Relaxed structures from a DFT study of SiCl3 adsorbed on Si-terminated C54-TiSi2(111) precovered with 8.8 Si per nm²

They can include metastable forms and reference structures, such as a clean host or a free molecule. Learned potentials proposed many of the starting structures, and made any amorphous part.

A slab (Cl3Si61Ti24), relaxed in rev-vdW-DF2 with the first 30 atoms held:
88
Lattice="11.8869 0 0 -3.2621 11.4608 0 0 0 25" pbc="T T F"
Si 0.07 2.651 6
Si 6.014 2.651 6
Si 2.945 6.471 6
Si 8.889 6.471 6
Si -0.123 10.292 6
Si 5.82 10.292 6
Si 3.042 1.896 6.934
Si 8.986 1.896 6.934
Si -0.026 5.716 6.934
Si 5.917 5.716 6.934
Si 2.849 9.536 6.934
Si 8.792 9.536 6.934
Ti 5.072 0.384 7.256
Ti 11.016 0.384 7.256
Ti 2.004 4.204 7.256
Ti 7.947 4.204 7.256
Ti -1.065 8.024 7.256
Ti 4.879 8.024 7.256
Ti -0.968 3.448 8.19
Ti 4.975 3.448 8.19
Ti 1.907 7.269 8.19
Ti 7.85 7.269 8.19
Ti -1.162 11.089 8.19
Ti 4.782 11.089 8.19
Si 1.062 1.936 8.512
Si 7.005 1.936 8.512
Si 3.937 5.757 8.512
Si 9.88 5.757 8.512
Si 0.868 9.577 8.512
Si 6.812 9.577 8.512
Si 4.015 1.184 9.425
Si 9.96 1.181 9.427
Si 0.95 5.004 9.426
Si 6.892 5.002 9.433
Si -2.123 8.829 9.427
Si 3.82 8.828 9.428
Si 2.912 3.441 9.701
Si 8.862 3.438 9.703
Si -0.153 7.258 9.701
Si 5.78 7.266 9.686
Si 2.721 11.083 9.7
Si 8.665 11.083 9.705
Si -0.04 2.65 10.687
Si 5.903 2.646 10.681
Si 2.832 6.473 10.683
Si 8.795 6.476 10.708
Si -0.232 10.298 10.678
Si 5.711 10.296 10.683
Ti 2.023 1.159 10.986
Ti 7.97 1.163 10.99
Ti -1.042 4.968 10.984
Ti 4.889 4.966 10.985
Ti 1.83 8.8 10.992
Ti 7.78 8.798 11.007
Ti 4.929 0.378 11.925
Ti 10.877 0.384 11.937
Ti 1.869 4.209 11.938
Ti 7.802 4.2 11.947
Ti -1.19 8.04 11.925
Ti 4.723 8.038 11.925
Si 6.737 6.572 12.085
Si 3.924 2.727 12.164
Si 9.871 2.743 12.188
Si 0.854 6.563 12.185
Si -2.205 10.397 12.176
Si 3.729 10.392 12.178
Si 0.961 1.88 13.2
Si 6.901 1.882 13.2
Si 3.851 5.741 13.199
Si 9.93 5.798 13.219
Si 0.766 9.541 13.199
Si 6.693 9.532 13.193
Si 5.702 4.208 13.527
Si 2.877 0.43 13.565
Si 8.813 0.423 13.57
Si -0.191 4.21 13.573
Si 2.669 8.067 13.579
Si 8.647 8.112 13.567
Si 7.737 5.772 14.136
Si 4.809 1.956 14.348
Si 10.758 1.955 14.364
Si 1.749 5.779 14.351
Si -1.326 9.617 14.355
Si 4.603 9.607 14.35
Si 7.647 5.691 16.456
Cl 7.625 3.725 17.067
Cl 5.94 6.623 17.126
Cl 9.283 6.631 17.278

A slab (Cl3Si61Ti24), relaxed in rev-vdW-DF2 with the first 30 atoms held:
88
Lattice="11.8869 0 0 -3.2621 11.4608 0 0 0 25" pbc="T T F"
Si 0.07 2.651 6
Si 6.014 2.651 6
Si 2.945 6.471 6
Si 8.889 6.471 6
Si -0.123 10.292 6
Si 5.82 10.292 6
Si 3.042 1.896 6.934
Si 8.986 1.896 6.934
Si -0.026 5.716 6.934
Si 5.917 5.716 6.934
Si 2.849 9.536 6.934
Si 8.792 9.536 6.934
Ti 5.072 0.384 7.256
Ti 11.016 0.384 7.256
Ti 2.004 4.204 7.256
Ti 7.947 4.204 7.256
Ti -1.065 8.024 7.256
Ti 4.879 8.024 7.256
Ti -0.968 3.448 8.19
Ti 4.975 3.448 8.19
Ti 1.907 7.269 8.19
Ti 7.85 7.269 8.19
Ti -1.162 11.089 8.19
Ti 4.782 11.089 8.19
Si 1.062 1.936 8.512
Si 7.005 1.936 8.512
Si 3.937 5.757 8.512
Si 9.88 5.757 8.512
Si 0.868 9.577 8.512
Si 6.812 9.577 8.512
Si 4.015 1.184 9.425
Si 9.96 1.181 9.427
Si 0.95 5.004 9.426
Si 6.892 5.002 9.433
Si -2.123 8.829 9.428
Si 3.82 8.828 9.428
Si 2.912 3.441 9.701
Si 8.862 3.438 9.703
Si -0.153 7.258 9.701
Si 5.78 7.266 9.686
Si 2.721 11.083 9.7
Si 8.665 11.083 9.705
Si -0.04 2.65 10.687
Si 5.903 2.646 10.681
Si 2.832 6.473 10.683
Si 8.795 6.476 10.709
Si -0.232 10.298 10.679
Si 5.711 10.296 10.683
Ti 2.023 1.159 10.986
Ti 7.97 1.164 10.99
Ti -1.042 4.968 10.984
Ti 4.889 4.966 10.985
Ti 1.83 8.8 10.992
Ti 7.78 8.798 11.007
Ti 4.929 0.378 11.925
Ti 10.877 0.384 11.937
Ti 1.869 4.209 11.938
Ti 7.802 4.2 11.946
Ti -1.19 8.04 11.925
Ti 4.723 8.038 11.925
Si 6.737 6.572 12.086
Si 3.924 2.727 12.164
Si 9.871 2.743 12.188
Si 0.854 6.563 12.185
Si -2.205 10.396 12.176
Si 3.729 10.392 12.178
Si 0.961 1.879 13.2
Si 6.901 1.882 13.2
Si 3.85 5.741 13.199
Si 9.93 5.798 13.22
Si 0.765 9.541 13.199
Si 6.693 9.532 13.193
Si 5.702 4.208 13.526
Si 2.877 0.43 13.565
Si 8.813 0.423 13.57
Si -0.191 4.21 13.573
Si 2.669 8.067 13.58
Si 8.647 8.112 13.567
Si 7.738 5.771 14.136
Si 4.809 1.955 14.348
Si 10.758 1.955 14.364
Si 1.749 5.778 14.351
Si -1.326 9.617 14.355
Si 4.603 9.606 14.351
Si 7.64 5.69 16.456
Cl 7.602 3.725 17.069
Cl 5.937 6.634 17.118
Cl 9.278 6.619 17.285

A slab (Cl3Si61Ti24), relaxed in rev-vdW-DF2 with the first 30 atoms held:
88
Lattice="11.8869 0 0 -3.2621 11.4608 0 0 0 25" pbc="T T F"
Si 0.07 2.651 6
Si 6.014 2.651 6
Si 2.945 6.471 6
Si 8.889 6.471 6
Si -0.123 10.292 6
Si 5.82 10.292 6
Si 3.042 1.896 6.934
Si 8.986 1.896 6.934
Si -0.026 5.716 6.934
Si 5.917 5.716 6.934
Si 2.849 9.536 6.934
Si 8.792 9.536 6.934
Ti 5.072 0.384 7.256
Ti 11.016 0.384 7.256
Ti 2.004 4.204 7.256
Ti 7.947 4.204 7.256
Ti -1.065 8.024 7.256
Ti 4.879 8.024 7.256
Ti -0.968 3.448 8.19
Ti 4.975 3.448 8.19
Ti 1.907 7.269 8.19
Ti 7.85 7.269 8.19
Ti -1.162 11.089 8.19
Ti 4.782 11.089 8.19
Si 1.062 1.936 8.512
Si 7.005 1.936 8.512
Si 3.937 5.757 8.512
Si 9.88 5.757 8.512
Si 0.868 9.577 8.512
Si 6.812 9.577 8.512
Si 4.017 1.181 9.427
Si 9.959 1.184 9.425
Si 0.948 5.002 9.433
Si 6.894 5.004 9.426
Si -2.124 8.828 9.428
Si 3.821 8.829 9.428
Si 2.919 3.438 9.703
Si 8.855 3.441 9.701
Si -0.164 7.267 9.686
Si 5.79 7.258 9.701
Si 2.722 11.083 9.705
Si 8.664 11.083 9.7
Si -0.041 2.646 10.681
Si 5.904 2.65 10.687
Si 2.852 6.477 10.708
Si 8.775 6.473 10.683
Si -0.233 10.297 10.683
Si 5.711 10.298 10.679
Ti 2.026 1.164 10.99
Ti 7.967 1.159 10.986
Ti -1.054 4.967 10.985
Ti 4.902 4.969 10.984
Ti 1.836 8.799 11.007
Ti 7.773 8.801 10.992
Ti 4.933 0.384 11.936
Ti 10.873 0.378 11.925
Ti 1.858 4.2 11.947
Ti 7.812 4.209 11.938
Ti -1.221 8.038 11.925
Ti 4.754 8.04 11.925
Si 0.793 6.572 12.086
Si 3.927 2.743 12.188
Si 9.868 2.728 12.164
Si 6.798 6.563 12.185
Si -2.215 10.393 12.178
Si 3.739 10.397 12.176
Si 0.957 1.882 13.2
Si 6.904 1.879 13.201
Si 9.794 5.741 13.199
Si 3.986 5.798 13.219
Si 0.749 9.532 13.193
Si 6.709 9.541 13.2
Si -0.241 4.208 13.527
Si 2.87 0.423 13.57
Si 8.82 0.43 13.565
Si 5.752 4.21 13.573
Si 2.704 8.112 13.567
Si 8.613 8.067 13.579
Si 1.794 5.771 14.136
Si 10.752 1.956 14.348
Si 4.815 1.955 14.364
Si 7.693 5.779 14.351
Si -1.341 9.607 14.351
Si 4.617 9.617 14.355
Si 1.704 5.697 16.456
Cl 1.666 3.733 17.074
Cl 0.005 6.645 17.124
Cl 3.348 6.625 17.275

A slab (Cl3Si61Ti24), relaxed in rev-vdW-DF2 with the first 30 atoms held:
88
Lattice="11.8869 0 0 -3.2621 11.4608 0 0 0 25" pbc="T T F"
Si 0.07 2.651 6
Si 6.014 2.651 6
Si 2.945 6.471 6
Si 8.889 6.471 6
Si -0.123 10.292 6
Si 5.82 10.292 6
Si 3.042 1.896 6.934
Si 8.986 1.896 6.934
Si -0.026 5.716 6.934
Si 5.917 5.716 6.934
Si 2.849 9.536 6.934
Si 8.792 9.536 6.934
Ti 5.072 0.384 7.256
Ti 11.016 0.384 7.256
Ti 2.004 4.204 7.256
Ti 7.947 4.204 7.256
Ti -1.065 8.024 7.256
Ti 4.879 8.024 7.256
Ti -0.968 3.448 8.19
Ti 4.975 3.448 8.19
Ti 1.907 7.269 8.19
Ti 7.85 7.269 8.19
Ti -1.162 11.089 8.19
Ti 4.782 11.089 8.19
Si 1.062 1.936 8.512
Si 7.005 1.936 8.512
Si 3.937 5.757 8.512
Si 9.88 5.757 8.512
Si 0.868 9.577 8.512
Si 6.812 9.577 8.512
Si 4.013 1.187 9.428
Si 9.958 1.189 9.428
Si 0.947 5.004 9.425
Si 6.892 5.001 9.427
Si -2.118 8.824 9.426
Si 3.823 8.822 9.433
Si 2.915 3.442 9.7
Si 8.859 3.442 9.705
Si -0.157 7.262 9.701
Si 5.794 7.258 9.703
Si 2.711 11.087 9.686
Si 8.665 11.078 9.701
Si -0.038 2.658 10.679
Si 5.905 2.656 10.683
Si 2.834 6.466 10.681
Si 8.779 6.47 10.687
Si -0.237 10.294 10.683
Si 5.727 10.297 10.708
Ti 2.023 1.16 10.992
Ti 7.973 1.158 11.007
Ti -1.045 4.98 10.986
Ti 4.902 4.984 10.99
Ti 1.821 8.787 10.985
Ti 7.777 8.789 10.984
Ti 4.917 0.397 11.925
Ti 10.891 0.4 11.925
Ti 1.861 4.199 11.925
Ti 7.808 4.204 11.936
Ti -1.2 8.029 11.938
Ti 4.733 8.02 11.946
Si 3.669 10.392 12.085
Si 3.923 2.752 12.178
Si 9.876 2.756 12.176
Si 0.856 6.548 12.164
Si 6.802 6.564 12.188
Si -2.214 10.383 12.185
Si 0.959 1.9 13.2
Si 6.886 1.891 13.193
Si 3.832 5.702 13.2
Si 9.779 5.7 13.201
Si 0.782 9.561 13.199
Si 6.861 9.618 13.219
Si 2.634 8.029 13.528
Si 2.863 0.426 13.579
Si 8.841 0.472 13.567
Si 5.745 4.243 13.57
Si -0.192 4.25 13.565
Si 8.627 8.031 13.573
Si 4.669 9.591 14.137
Si 1.74 5.777 14.348
Si 4.797 1.966 14.351
Si 10.754 1.976 14.355
Si 7.69 5.776 14.364
Si -1.319 9.599 14.351
Si 4.59 9.513 16.457
Cl 4.568 7.548 17.072
Cl 2.888 10.448 17.134
Cl 6.231 10.452 17.269
